Relaxed point defects in AgCuAl2O4 (P-6m2)

Each is one defect in a periodic cell, named by the atoms that it adds and removes. Nearby atoms may have rearranged, and its site needn't be the most stable one. Unless it was free, the lattice is the bulk crystal's, which may come from another functional.

F in place of one O atom (Ag12Al24Cu12FO47, charge -1), relaxed in r2SCAN:
96
Lattice="0 -9.9212 0 -8.592 -4.9606 0 0 0 -11.7754" pbc="T T T"
O -5.728 -9.92 -9.659
O -4.3 -7.438 -9.653
O -2.864 -4.96 -9.659
O 0 -4.964 -9.656
O -4.293 -2.478 -9.655
O -7.152 -12.413 -9.602
O -2.859 -9.909 -9.603
O -1.439 -7.451 -9.602
O -7.174 -7.441 -9.602
O -5.733 -4.948 -9.602
O -1.419 -2.48 -9.603
F 0.001 -0.002 -9.502
Al -5.722 -11.564 -8.701
Al -7.155 -9.104 -8.701
Al -4.307 -9.093 -8.701
Al -5.728 -6.614 -8.704
Al -2.87 -6.604 -8.701
Al 0.001 -6.613 -8.706
Al -4.284 -4.133 -8.701
Al -1.437 -4.143 -8.701
Al -2.864 -1.653 -8.705
Al -1.502 -9.054 -8.615
Al -7.089 -4.093 -8.613
Al 0 -1.734 -8.614
O -7.158 -10.743 -7.739
O -4.299 -10.748 -7.74
O -5.725 -8.271 -7.739
O 0 -8.285 -7.747
O -2.9 -8.246 -7.713
O -7.174 -5.779 -7.745
O -4.29 -5.788 -7.739
O -1.432 -5.784 -7.74
O 0 -3.351 -7.712
O -5.689 -3.285 -7.713
O -2.866 -3.31 -7.739
O -1.418 -0.818 -7.746
Cu -5.689 -13.205 -5.867
Cu -4.32 -10.755 -5.882
Cu -7.155 -10.722 -5.881
Cu -5.713 -8.285 -5.881
Cu -2.901 -8.246 -5.869
Cu -0.001 -8.23 -5.908
Cu -7.127 -5.806 -5.907
Cu -4.273 -5.791 -5.881
Cu -1.438 -5.762 -5.882
Cu -0.001 -3.352 -5.867
Cu -2.883 -3.325 -5.881
Cu -1.465 -0.845 -5.908
O 0 -8.217 -4.09
O -7.117 -5.812 -4.088
O -1.476 -0.852 -4.088
O -4.317 -10.757 -4.03
O -7.158 -10.726 -4.03
O -5.711 -8.281 -4.03
O -2.874 -8.262 -4.035
O -4.276 -5.795 -4.031
O -1.434 -5.765 -4.03
O -5.718 -3.302 -4.033
O -2.882 -3.32 -4.029
O 0 -3.318 -4.033
Al -7.164 -14.056 -3.121
Al -5.736 -11.573 -3.065
Al -2.869 -11.576 -3.079
Al -7.156 -9.089 -3.065
Al -4.293 -9.1 -3.065
Al -1.43 -9.095 -3.122
Al -5.724 -6.616 -3.079
Al -2.858 -6.613 -3.065
Al -0.001 -6.609 -3.08
Al -4.299 -4.14 -3.065
Al -1.437 -4.128 -3.065
Al -0.001 -1.65 -3.121
O -0.002 -9.92 -2.33
O -7.162 -12.398 -2.162
O -2.867 -9.923 -2.162
O -7.158 -7.442 -2.162
O -1.432 -7.436 -2.163
O -5.726 -4.962 -2.162
O -1.436 -2.48 -2.162
O -4.3 -12.402 -2.115
O -5.728 -9.921 -2.107
O -4.294 -7.442 -2.117
O -2.864 -4.96 -2.107
O -0.001 -4.957 -2.114
Ag 0 0 -0.136
Ag -7.187 -12.458 -0.004
Ag -8.591 -9.925 -0.004
Ag -5.729 -9.923 -0.002
Ag -2.805 -9.918 -0.005
Ag -1.405 -7.494 -0.005
Ag -7.191 -7.389 -0.004
Ag -4.297 -7.44 -0.003
Ag -5.787 -4.958 -0.004
Ag -2.862 -4.959 -0.001
Ag -4.293 -2.479 -0.004
Ag -1.398 -2.428 -0.004

F in place of one O atom (Ag12Al24Cu12FO47, atomic moments summing to 0.8 μB), loosely relaxed in r2SCAN:
96
Lattice="0 -9.9212 0 -8.592 -4.9606 0 0 0 -11.7754" pbc="T T T"
O -5.728 -9.921 -9.661
O -4.302 -7.437 -9.661
O -2.864 -4.96 -9.661
O 0 -4.967 -9.662
O -4.291 -2.477 -9.662
O -7.157 -12.42 -9.629
O -2.85 -9.908 -9.629
F -0.001 -9.921 -9.559
O -1.436 -7.459 -9.63
O -7.179 -7.434 -9.628
O -5.743 -4.947 -9.628
O -1.414 -2.473 -9.628
Al -5.719 -11.566 -8.705
Al -2.863 -11.573 -8.71
Al -7.157 -9.107 -8.705
Al -4.308 -9.09 -8.705
Al -5.729 -6.613 -8.709
Al -2.874 -6.606 -8.705
Al -0.001 -6.616 -8.71
Al -4.284 -4.13 -8.705
Al -1.435 -4.146 -8.705
Al -7.087 -14.012 -8.615
Al -1.507 -9.051 -8.616
Al -0.001 -1.738 -8.615
O -1.41 -10.734 -7.759
O -0.001 -8.293 -7.758
O -7.182 -5.774 -7.759
O -7.158 -10.753 -7.748
O -4.293 -10.742 -7.748
O -5.734 -8.267 -7.747
O -2.902 -8.246 -7.717
O -4.299 -5.782 -7.747
O -1.435 -5.793 -7.748
O 0 -3.351 -7.718
O -5.69 -3.285 -7.718
O -2.858 -3.306 -7.748
Cu -5.693 -13.206 -5.866
Cu -1.451 -10.758 -5.906
Cu -7.155 -10.735 -5.883
Cu -4.309 -10.748 -5.883
Cu -5.723 -8.278 -5.883
Cu -2.899 -8.247 -5.866
Cu -0.001 -8.246 -5.906
Cu -7.141 -5.798 -5.906
Cu -4.284 -5.786 -5.883
Cu -1.438 -5.775 -5.883
Cu -2.872 -3.317 -5.883
Cu -0.001 -3.348 -5.866
O 0.001 -8.234 -4.072
O -7.13 -5.804 -4.073
O -1.461 -0.844 -4.073
O -4.308 -10.752 -4.025
O -7.157 -10.736 -4.025
O -5.719 -8.276 -4.025
O -2.87 -8.264 -4.026
O -4.284 -5.791 -4.026
O -1.434 -5.774 -4.025
O -5.721 -3.303 -4.026
O -2.873 -3.315 -4.025
O 0 -3.315 -4.026
Al -5.732 -11.575 -3.063
Al -7.158 -9.09 -3.063
Al -4.293 -9.097 -3.064
Al -1.431 -9.095 -3.112
Al -5.726 -6.615 -3.076
Al -2.86 -6.614 -3.064
Al 0 -6.611 -3.076
Al -7.161 -4.135 -3.111
Al -4.298 -4.137 -3.064
Al -1.434 -4.129 -3.063
Al -2.866 -1.654 -3.076
Al 0 -1.652 -3.111
O -0.001 -9.92 -2.27
O -7.163 -12.403 -2.137
O -5.728 -9.921 -2.109
O -2.862 -9.922 -2.137
O -7.16 -7.438 -2.136
O -4.297 -7.44 -2.112
O -1.43 -7.442 -2.137
O -5.73 -4.961 -2.136
O -2.864 -4.96 -2.109
O -0.001 -4.96 -2.11
O -4.296 -2.48 -2.111
O -1.432 -2.476 -2.136
Ag -8.591 -4.961 -0.134
Ag -7.173 -12.432 -0.001
Ag -5.727 -9.924 -0.004
Ag -2.834 -9.918 -0.003
Ag -1.42 -7.469 -0.003
Ag -7.177 -7.416 -0.001
Ag -4.298 -7.439 -0.005
Ag -5.757 -4.958 -0.001
Ag -2.861 -4.96 -0.003
Ag 0.001 -4.965 -0.005
Ag -4.291 -2.478 -0.005
Ag -1.412 -2.453 -0.001

F in place of one O atom (Ag23Al46Cu23FO91, charge +1), relaxed in r2SCAN:
184
Lattice="10.024 -7.4409 0 0 -4.9606 11.7754 -8.592 -9.9212 0" pbc="T T T"
Ag -0.002 -14.891 0.008
Ag 2.864 -14.891 0.009
Ag 1.432 -12.408 0
Ag -5.735 -9.918 0
Ag 7.165 -7.437 0.001
F 1.432 -17.362 2.101
O -2.862 -14.882 2.105
O 0.003 -14.918 2.128
O 2.86 -14.917 2.128
O -4.306 -12.396 2.098
O -1.432 -12.407 2.104
O 1.433 -12.416 2.105
O 4.295 -12.404 2.105
O -5.761 -9.906 2.123
O -2.868 -9.926 2.102
O 0.001 -9.93 2.103
O 2.868 -9.928 2.103
O 5.737 -9.917 2.101
O 8.619 -9.898 2.118
O -4.3 -7.444 2.106
O -1.433 -7.445 2.098
O 1.434 -7.446 2.096
O 4.3 -7.443 2.1
O 7.191 -7.425 2.124
O -2.864 -4.958 2.097
O 0 -4.957 2.095
O 2.864 -4.957 2.094
O 1.403 -2.457 2.116
Al 0.001 -6.621 3.05
Al -4.302 -14.053 3.056
Al 1.432 -14.056 3.06
Al -1.447 -14.04 3.062
Al 4.31 -14.04 3.063
Al -5.729 -11.574 3.052
Al -2.868 -11.574 3.058
Al 0.001 -11.579 3.06
Al 2.865 -11.577 3.06
Al 5.732 -11.573 3.058
Al -4.276 -9.092 3.06
Al -1.428 -9.098 3.056
Al 1.434 -9.1 3.054
Al 4.297 -9.097 3.057
Al 7.16 -9.094 3.055
Al -2.86 -6.617 3.057
Al 2.861 -6.618 3.052
Al 5.706 -6.611 3.059
Al -1.438 -4.153 3.052
Al 1.437 -4.153 3.051
Al -0.076 -16.493 3.168
Al 2.938 -16.493 3.167
Al -0.001 -1.738 3.16
O -1.472 -15.688 4.049
O 1.431 -15.746 4.015
O 4.332 -15.688 4.05
O -5.741 -13.222 4.009
O -2.877 -13.221 4.017
O -0.002 -13.242 4.018
O 2.865 -13.24 4.018
O 5.737 -13.222 4.018
O -1.434 -10.753 4.014
O 1.434 -10.756 4.014
O -7.191 -10.732 4.011
O -4.309 -10.743 4.015
O 4.302 -10.749 4.014
O 7.172 -10.741 4.011
O -2.856 -8.269 4.017
O 0.003 -8.272 4.009
O 2.866 -8.27 4.011
O 5.737 -8.263 4.015
O 8.623 -8.251 4.012
O -1.431 -5.795 4.009
O 1.432 -5.794 4.008
O 4.284 -5.784 4.015
O -0.001 -3.349 4.039
Cu 0.016 -18.185 5.894
Cu 2.856 -18.185 5.893
Cu -1.462 -15.696 5.909
Cu 1.432 -15.724 5.895
Cu 4.322 -15.692 5.91
Cu -5.728 -13.222 5.877
Cu -2.873 -13.219 5.883
Cu 0.003 -13.233 5.884
Cu 2.866 -13.231 5.885
Cu 5.73 -13.222 5.884
Cu -1.429 -10.752 5.879
Cu 1.436 -10.752 5.878
Cu -4.303 -10.743 5.883
Cu 4.299 -10.743 5.879
Cu 7.162 -10.739 5.877
Cu -2.859 -8.276 5.883
Cu 0.002 -8.278 5.873
Cu 2.862 -8.272 5.877
Cu 5.724 -8.267 5.882
Cu -1.436 -5.797 5.872
Cu 1.44 -5.795 5.871
Cu 4.286 -5.786 5.882
Cu -0.002 -3.328 5.897
O -4.295 -15.709 7.747
O -5.727 -13.226 7.742
O -2.865 -13.23 7.747
O 0 -13.233 7.747
O 2.866 -13.232 7.748
O 5.727 -13.229 7.749
O -1.433 -10.75 7.743
O 1.433 -10.75 7.742
O -4.299 -10.748 7.748
O 4.297 -10.749 7.743
O 7.16 -10.746 7.742
O -2.865 -8.27 7.748
O 0 -8.273 7.738
O 2.865 -8.269 7.742
O 5.729 -8.268 7.747
O -1.441 -5.792 7.732
O 1.441 -5.792 7.731
O 0 -3.296 7.746
O 0.001 -18.19 7.756
O 2.864 -18.189 7.756
O -1.432 -15.711 7.761
O 1.433 -15.713 7.756
O 4.297 -15.71 7.763
Al 1.433 -19.017 8.716
Al -2.865 -16.537 8.71
Al 0 -16.536 8.716
Al 2.866 -16.536 8.717
Al -7.154 -14.054 8.688
Al -4.296 -14.056 8.705
Al -1.432 -14.055 8.71
Al 1.432 -14.056 8.709
Al 4.297 -14.055 8.712
Al 7.16 -14.057 8.703
Al -5.727 -11.576 8.711
Al -2.864 -11.576 8.703
Al 0.001 -11.576 8.701
Al 2.864 -11.576 8.701
Al 5.728 -11.575 8.704
Al 8.586 -11.574 8.688
Al -4.295 -9.096 8.712
Al -1.431 -9.096 8.702
Al 1.433 -9.096 8.7
Al 4.296 -9.096 8.701
Al 7.16 -9.095 8.71
Al 0 -6.622 8.68
Al 2.864 -6.617 8.701
O 0 -4.965 9.597
O 0.001 -19.848 9.669
O -1.433 -17.366 9.668
O 1.433 -17.365 9.67
O 4.297 -17.366 9.669
O -5.733 -14.884 9.66
O -2.868 -14.882 9.664
O 0.001 -14.882 9.666
O 2.864 -14.881 9.667
O 5.732 -14.881 9.666
O -7.16 -12.408 9.669
O -4.297 -12.404 9.661
O -1.432 -12.401 9.657
O 1.433 -12.4 9.657
O 4.298 -12.401 9.66
O 7.165 -12.402 9.661
O -2.862 -9.922 9.66
O 0.001 -9.92 9.655
O 2.864 -9.921 9.655
O 5.729 -9.923 9.66
O -1.429 -7.438 9.658
O 1.43 -7.439 9.656
O 4.294 -7.443 9.659
Ag -0.002 -4.961 11.665
Ag -4.301 -17.362 11.764
Ag -1.433 -17.366 11.772
Ag 4.296 -17.365 11.773
Ag -2.868 -14.884 11.769
Ag -0.001 -14.886 11.771
Ag 2.865 -14.885 11.772
Ag 5.732 -14.881 11.769
Ag -4.295 -12.402 11.77
Ag -1.432 -12.404 11.764
Ag 1.432 -12.404 11.762
Ag 4.297 -12.402 11.765
Ag -2.863 -9.921 11.764
Ag 0.001 -9.923 11.761
Ag 2.863 -9.921 11.76
Ag 5.726 -9.921 11.769
Ag -1.426 -7.437 11.772
Ag 1.425 -7.439 11.77

F in place of one O atom (Ag12Al24Cu12FO47, charge +1), relaxed in HSE06:
96
Lattice="0 -9.9212 0 -8.592 -4.9606 0 0 0 -11.7754" pbc="T T T"
O -7.161 -12.432 -9.665
O -4.29 -12.396 -9.677
O -5.729 -9.921 -9.678
O -2.839 -9.905 -9.664
O -1.433 -7.471 -9.663
O -7.186 -7.425 -9.664
O -4.304 -7.436 -9.676
O -2.865 -4.96 -9.678
O -0.001 -4.968 -9.678
O -5.754 -4.945 -9.664
O -1.406 -2.463 -9.665
F 0.001 -0.002 -9.686
Al -5.714 -11.562 -8.715
Al -2.861 -11.572 -8.724
Al -7.158 -9.113 -8.716
Al -4.315 -9.087 -8.716
Al -5.732 -6.611 -8.724
Al -2.88 -6.601 -8.716
Al -0.001 -6.618 -8.724
Al -1.435 -4.152 -8.716
Al -4.279 -4.126 -8.716
Al -1.515 -9.047 -8.623
Al -7.079 -4.087 -8.623
Al 0 -1.746 -8.624
O -7.158 -10.766 -7.759
O -4.282 -10.736 -7.759
O -5.746 -8.261 -7.759
O -0.001 -8.31 -7.78
O -7.197 -5.766 -7.779
O -4.311 -5.775 -7.759
O -1.435 -5.806 -7.759
O -2.847 -3.299 -7.759
O -1.396 -0.805 -7.78
O -5.69 -13.205 -7.73
O -2.904 -8.245 -7.729
O -0.001 -3.351 -7.73
Cu -5.699 -13.21 -5.865
Cu -7.157 -10.755 -5.885
Cu -4.293 -10.741 -5.885
Cu -5.736 -8.267 -5.885
Cu 0 -8.271 -5.899
Cu -2.894 -8.25 -5.866
Cu -7.163 -5.785 -5.899
Cu -4.3 -5.78 -5.885
Cu -1.436 -5.793 -5.885
Cu -2.856 -3.306 -5.885
Cu -0.001 -3.341 -5.866
Cu -1.429 -0.825 -5.899
O -8.591 -13.215 -4.043
O -7.158 -10.747 -4.02
O -4.297 -10.747 -4.02
O -5.727 -8.269 -4.02
O -2.867 -8.266 -4.014
O -7.148 -5.794 -4.043
O -4.293 -5.786 -4.02
O -1.433 -5.786 -4.02
O -5.724 -3.305 -4.013
O -2.863 -3.308 -4.019
O 0.001 -3.311 -4.013
O -1.443 -0.834 -4.042
Al -5.728 -11.572 -3.055
Al -7.157 -9.095 -3.056
Al -4.297 -9.095 -3.056
Al -1.434 -9.092 -3.085
Al -5.726 -6.614 -3.063
Al -2.863 -6.612 -3.056
Al 0 -6.613 -3.062
Al -7.157 -4.132 -3.085
Al -4.294 -4.135 -3.056
Al -1.434 -4.134 -3.056
Al -2.865 -1.653 -3.062
Al 0.001 -1.656 -3.085
O 0 0.001 -2.173
O -7.164 -12.406 -2.099
O -5.728 -9.921 -2.095
O -2.858 -9.921 -2.101
O -7.162 -7.434 -2.101
O -4.297 -7.44 -2.098
O -1.428 -7.445 -2.1
O -5.734 -4.961 -2.101
O -2.864 -4.96 -2.095
O 0 -4.961 -2.097
O -4.296 -2.48 -2.097
O -1.429 -2.473 -2.1
Ag 0.001 0 -0.113
Ag -7.155 -12.404 -0.002
Ag -5.728 -9.923 -0.006
Ag -2.866 -9.917 -0.002
Ag -7.162 -7.445 -0.003
Ag -4.3 -7.439 -0.006
Ag -1.437 -7.441 -0.002
Ag -5.725 -4.957 -0.003
Ag -2.863 -4.959 -0.006
Ag 0 -4.966 -0.007
Ag -4.291 -2.478 -0.007
Ag -1.428 -2.482 -0.002

F in place of one O atom (Ag12Al24Cu12FO47, atomic moments summing to 0.8 μB), relaxed in HSE06:
96
Lattice="0 -9.9212 0 -8.592 -4.9606 0 0 0 -11.7754" pbc="T T T"
O -5.729 -9.921 -9.673
O -4.302 -7.437 -9.673
O -2.864 -4.96 -9.673
O -0.001 -4.967 -9.674
O -4.291 -2.476 -9.674
O -7.157 -12.421 -9.64
O -2.85 -9.907 -9.641
O -1.437 -7.46 -9.641
O -7.18 -7.434 -9.64
O -5.743 -4.946 -9.64
O -1.413 -2.473 -9.64
F -0.001 0.001 -9.561
Al -5.719 -11.565 -8.713
Al -2.864 -11.573 -8.718
Al -7.157 -9.106 -8.713
Al -4.309 -9.09 -8.714
Al -5.729 -6.613 -8.718
Al -2.874 -6.605 -8.714
Al -0.001 -6.615 -8.718
Al -4.284 -4.13 -8.713
Al -1.436 -4.146 -8.713
Al -7.088 -14.012 -8.621
Al -1.505 -9.052 -8.622
Al -0.001 -1.737 -8.621
O -7.158 -10.752 -7.753
O -4.294 -10.743 -7.753
O -1.414 -10.737 -7.76
O -5.733 -8.268 -7.752
O -0.001 -8.288 -7.76
O -7.179 -5.776 -7.76
O -4.298 -5.782 -7.752
O -1.435 -5.791 -7.753
O -2.859 -3.307 -7.753
O -5.692 -13.206 -7.724
O -2.901 -8.246 -7.724
O -0.001 -3.349 -7.724
Cu -5.697 -13.209 -5.868
Cu -7.156 -10.741 -5.883
Cu -4.304 -10.747 -5.883
Cu -5.725 -8.274 -5.883
Cu 0 -8.25 -5.903
Cu -2.894 -8.25 -5.869
Cu -7.146 -5.795 -5.903
Cu -4.289 -5.786 -5.883
Cu -1.436 -5.78 -5.883
Cu -2.868 -3.314 -5.883
Cu -0.001 -3.343 -5.868
Cu -1.447 -0.835 -5.903
O -8.591 -13.187 -4.067
O -7.124 -5.808 -4.067
O -1.467 -0.848 -4.068
O -4.309 -10.753 -4.021
O -7.157 -10.734 -4.02
O -5.717 -8.276 -4.021
O -2.871 -8.263 -4.022
O -4.282 -5.792 -4.021
O -1.434 -5.773 -4.02
O -5.719 -3.302 -4.021
O -2.875 -3.316 -4.02
O 0 -3.317 -4.021
Al -5.733 -11.573 -3.054
Al -7.157 -9.09 -3.054
Al -4.294 -9.099 -3.054
Al -1.432 -9.094 -3.108
Al -5.724 -6.616 -3.066
Al -2.859 -6.613 -3.054
Al 0 -6.609 -3.066
Al -7.159 -4.133 -3.108
Al -4.297 -4.138 -3.054
Al -1.435 -4.13 -3.054
Al -2.868 -1.656 -3.066
Al 0 -1.654 -3.108
O 0 0.001 -2.284
O -7.163 -12.402 -2.123
O -5.728 -9.92 -2.093
O -2.862 -9.922 -2.124
O -7.16 -7.438 -2.123
O -4.294 -7.442 -2.098
O -1.43 -7.441 -2.124
O -5.73 -4.961 -2.123
O -2.864 -4.96 -2.093
O 0 -4.958 -2.096
O -4.298 -2.481 -2.096
O -1.432 -2.477 -2.123
Ag 0 0 -0.164
Ag -7.176 -12.437 0
Ag -5.728 -9.922 -0.001
Ag -2.827 -9.918 -0.001
Ag -1.416 -7.474 -0.001
Ag -7.181 -7.411 0
Ag -4.298 -7.439 -0.003
Ag -5.764 -4.957 0
Ag -2.863 -4.96 -0.001
Ag 0 -4.964 -0.003
Ag -4.292 -2.478 -0.003
Ag -1.409 -2.449 0

F in place of one O atom (Ag12Al24Cu12FO47, charge -1), loosely relaxed in HSE06:
96
Lattice="0 -9.9212 0 -8.592 -4.9606 0 0 0 -11.7754" pbc="T T T"
O -5.728 -9.921 -9.67
O -4.3 -7.438 -9.667
O -2.864 -4.96 -9.67
O 0 -4.964 -9.669
O -4.293 -2.478 -9.669
O -7.15 -12.41 -9.612
O -2.863 -9.908 -9.612
O -7.173 -7.445 -9.611
O -1.442 -7.448 -9.612
O -5.73 -4.946 -9.611
O -1.419 -2.484 -9.613
F 0.001 -0.001 -9.482
Al -5.723 -11.564 -8.708
Al -7.154 -9.103 -8.707
Al -4.307 -9.094 -8.708
Al -5.727 -6.614 -8.711
Al -2.869 -6.604 -8.708
Al 0 -6.613 -8.712
Al -4.285 -4.134 -8.707
Al -1.438 -4.143 -8.708
Al -2.865 -1.653 -8.712
Al -1.501 -9.055 -8.62
Al -7.091 -4.094 -8.619
Al 0 -1.733 -8.619
O -5.69 -13.206 -7.717
O -4.303 -10.751 -7.744
O -7.159 -10.74 -7.744
O -5.721 -8.273 -7.744
O 0 -8.275 -7.747
O -2.9 -8.247 -7.717
O -7.167 -5.783 -7.746
O -4.288 -5.79 -7.744
O -1.433 -5.779 -7.744
O -0.001 -3.35 -7.717
O -2.87 -3.312 -7.744
O -1.425 -0.823 -7.747
Cu -5.696 -13.208 -5.869
Cu -4.314 -10.753 -5.881
Cu -7.156 -10.728 -5.881
Cu -5.715 -8.28 -5.881
Cu -2.894 -8.25 -5.87
Cu 0 -8.233 -5.91
Cu -7.131 -5.804 -5.909
Cu -4.279 -5.792 -5.881
Cu -1.436 -5.768 -5.881
Cu -2.879 -3.32 -5.881
Cu -0.001 -3.345 -5.869
Cu -1.462 -0.844 -5.909
O 0 -8.2 -4.092
O -7.102 -5.821 -4.091
O -1.49 -0.861 -4.092
O -4.321 -10.76 -4.024
O -7.158 -10.72 -4.023
O -5.706 -8.283 -4.024
O -2.874 -8.261 -4.03
O -4.271 -5.798 -4.024
O -1.434 -5.76 -4.024
O -5.717 -3.3 -4.029
O -2.887 -3.322 -4.023
O -0.001 -3.32 -4.028
Al -7.165 -14.057 -3.124
Al -5.738 -11.573 -3.056
Al -2.872 -11.578 -3.071
Al -7.155 -9.086 -3.056
Al -4.293 -9.102 -3.056
Al -1.428 -9.096 -3.125
Al -5.721 -6.617 -3.071
Al -2.855 -6.613 -3.056
Al -0.001 -6.606 -3.071
Al -4.3 -4.142 -3.056
Al -1.439 -4.126 -3.056
Al 0 -1.648 -3.124
O -0.001 -9.921 -2.365
O -2.869 -9.923 -2.151
O -7.157 -7.443 -2.15
O -1.432 -7.435 -2.151
O -5.725 -4.962 -2.15
O -7.161 -12.397 -2.15
O -4.302 -12.404 -2.098
O -5.729 -9.92 -2.091
O -4.291 -7.443 -2.099
O -2.865 -4.96 -2.091
O -0.001 -4.954 -2.098
O -1.436 -2.481 -2.15
Ag -8.591 -4.962 -0.171
Ag -7.194 -12.468 0
Ag -5.728 -9.923 0.001
Ag -2.794 -9.919 -0.002
Ag -1.399 -7.504 -0.002
Ag -7.196 -7.382 0
Ag -4.297 -7.44 -0.001
Ag -5.797 -4.958 0
Ag -2.862 -4.959 0.001
Ag 0 -4.964 -0.001
Ag -4.294 -2.479 -0.001
Ag -1.391 -2.417 -0.001

One Cu vacancy (Ag16Al32Cu15O64, net moment 1 μB), relaxed in r2SCAN:
127
Lattice="-11.456 0 0 5.728 -9.9212 0 0 0 11.7754" pbc="T T T"
Ag -2.871 -9.917 0
Ag 2.871 -9.917 0
Ag -4.291 -7.438 0
Ag -1.432 -7.441 0
Ag 1.432 -7.441 0
Ag 4.291 -7.438 0
Ag -5.728 -4.968 0
Ag -2.864 -4.96 0
Ag 0 -4.961 0
Ag 2.864 -4.96 0
Ag -7.16 -2.48 0
Ag -4.296 -2.48 0
Ag -1.433 -2.48 0
Ag 1.433 -2.48 0
Ag -5.728 0 0
Ag 0 -0.006 0
O -2.872 -9.917 2.124
O 2.872 -9.917 2.124
O -4.273 -7.428 2.102
O -1.427 -7.44 2.116
O 1.427 -7.44 2.116
O 4.273 -7.428 2.102
O -5.728 -4.97 2.124
O -2.86 -4.957 2.116
O 0 -4.961 2.115
O 2.86 -4.957 2.116
O -7.16 -2.48 2.116
O -4.296 -2.48 2.116
O -1.434 -2.486 2.116
O 1.434 -2.486 2.116
O -5.728 0 2.116
O 0 -0.026 2.102
Al -4.331 -9.074 3.103
Al -1.439 -9.094 3.066
Al 1.439 -9.094 3.066
Al 4.331 -9.074 3.103
Al -5.728 -6.655 3.103
Al -2.865 -6.615 3.063
Al 0 -6.615 3.067
Al 2.865 -6.615 3.063
Al -7.157 -4.141 3.066
Al -4.299 -4.141 3.066
Al -1.433 -4.133 3.067
Al 1.433 -4.133 3.067
Al -5.728 -1.654 3.068
Al 0 -1.652 3.063
Al -8.596 -1.647 3.066
Al -2.86 -1.647 3.066
O -5.728 -8.268 3.993
O -2.857 -8.263 4.041
O 0 -8.27 4.035
O 2.857 -8.263 4.041
O -7.168 -5.783 4.041
O -4.288 -5.783 4.041
O -1.43 -5.786 4.034
O 1.43 -5.786 4.034
O -8.59 -3.306 4.035
O -5.728 -3.306 4.035
O -2.866 -3.306 4.035
O 0 -3.31 4.034
O -10.025 -0.836 4.041
O -7.159 -0.827 4.035
O -4.297 -0.827 4.035
O -1.431 -0.836 4.041
Cu -2.832 -8.259 5.888
Cu 0 -8.27 5.888
Cu 2.832 -8.259 5.888
Cu -7.184 -5.764 5.888
Cu -4.272 -5.764 5.888
Cu -1.434 -5.789 5.888
Cu 1.434 -5.789 5.888
Cu -8.59 -3.306 5.888
Cu -5.728 -3.31 5.888
Cu -2.866 -3.306 5.888
Cu 0 -3.305 5.888
Cu -10.015 -0.859 5.888
Cu -1.441 -0.859 5.888
Cu -7.163 -0.825 5.888
Cu -4.293 -0.825 5.888
O -2.857 -8.263 7.734
O 0 -8.27 7.74
O 2.857 -8.263 7.734
O -7.168 -5.783 7.734
O -4.288 -5.783 7.734
O -1.43 -5.786 7.741
O 1.43 -5.786 7.741
O -8.59 -3.306 7.74
O -5.728 -3.306 7.741
O -2.866 -3.306 7.74
O 0 -3.31 7.741
O -10.025 -0.836 7.734
O -7.159 -0.827 7.741
O -4.297 -0.827 7.741
O -1.431 -0.836 7.734
O -5.728 -8.268 7.783
Al -4.331 -9.074 8.673
Al -1.439 -9.094 8.71
Al 1.439 -9.094 8.71
Al 4.331 -9.074 8.673
Al -5.728 -6.655 8.673
Al -2.865 -6.615 8.712
Al 0 -6.615 8.708
Al 2.865 -6.615 8.712
Al -7.157 -4.141 8.71
Al -4.299 -4.141 8.71
Al -1.433 -4.133 8.708
Al 1.433 -4.133 8.708
Al -5.728 -1.654 8.708
Al 0 -1.652 8.712
Al -8.596 -1.647 8.71
Al -2.86 -1.647 8.71
O -2.872 -9.917 9.652
O 2.872 -9.917 9.652
O -4.273 -7.428 9.674
O -1.427 -7.44 9.659
O 1.427 -7.44 9.659
O 4.273 -7.428 9.674
O -5.728 -4.97 9.652
O -2.86 -4.957 9.659
O 0 -4.961 9.66
O 2.86 -4.957 9.659
O -7.16 -2.48 9.659
O -4.296 -2.48 9.659
O -1.434 -2.486 9.659
O 1.434 -2.486 9.659
O -5.728 0 9.659
O 0 -0.026 9.674
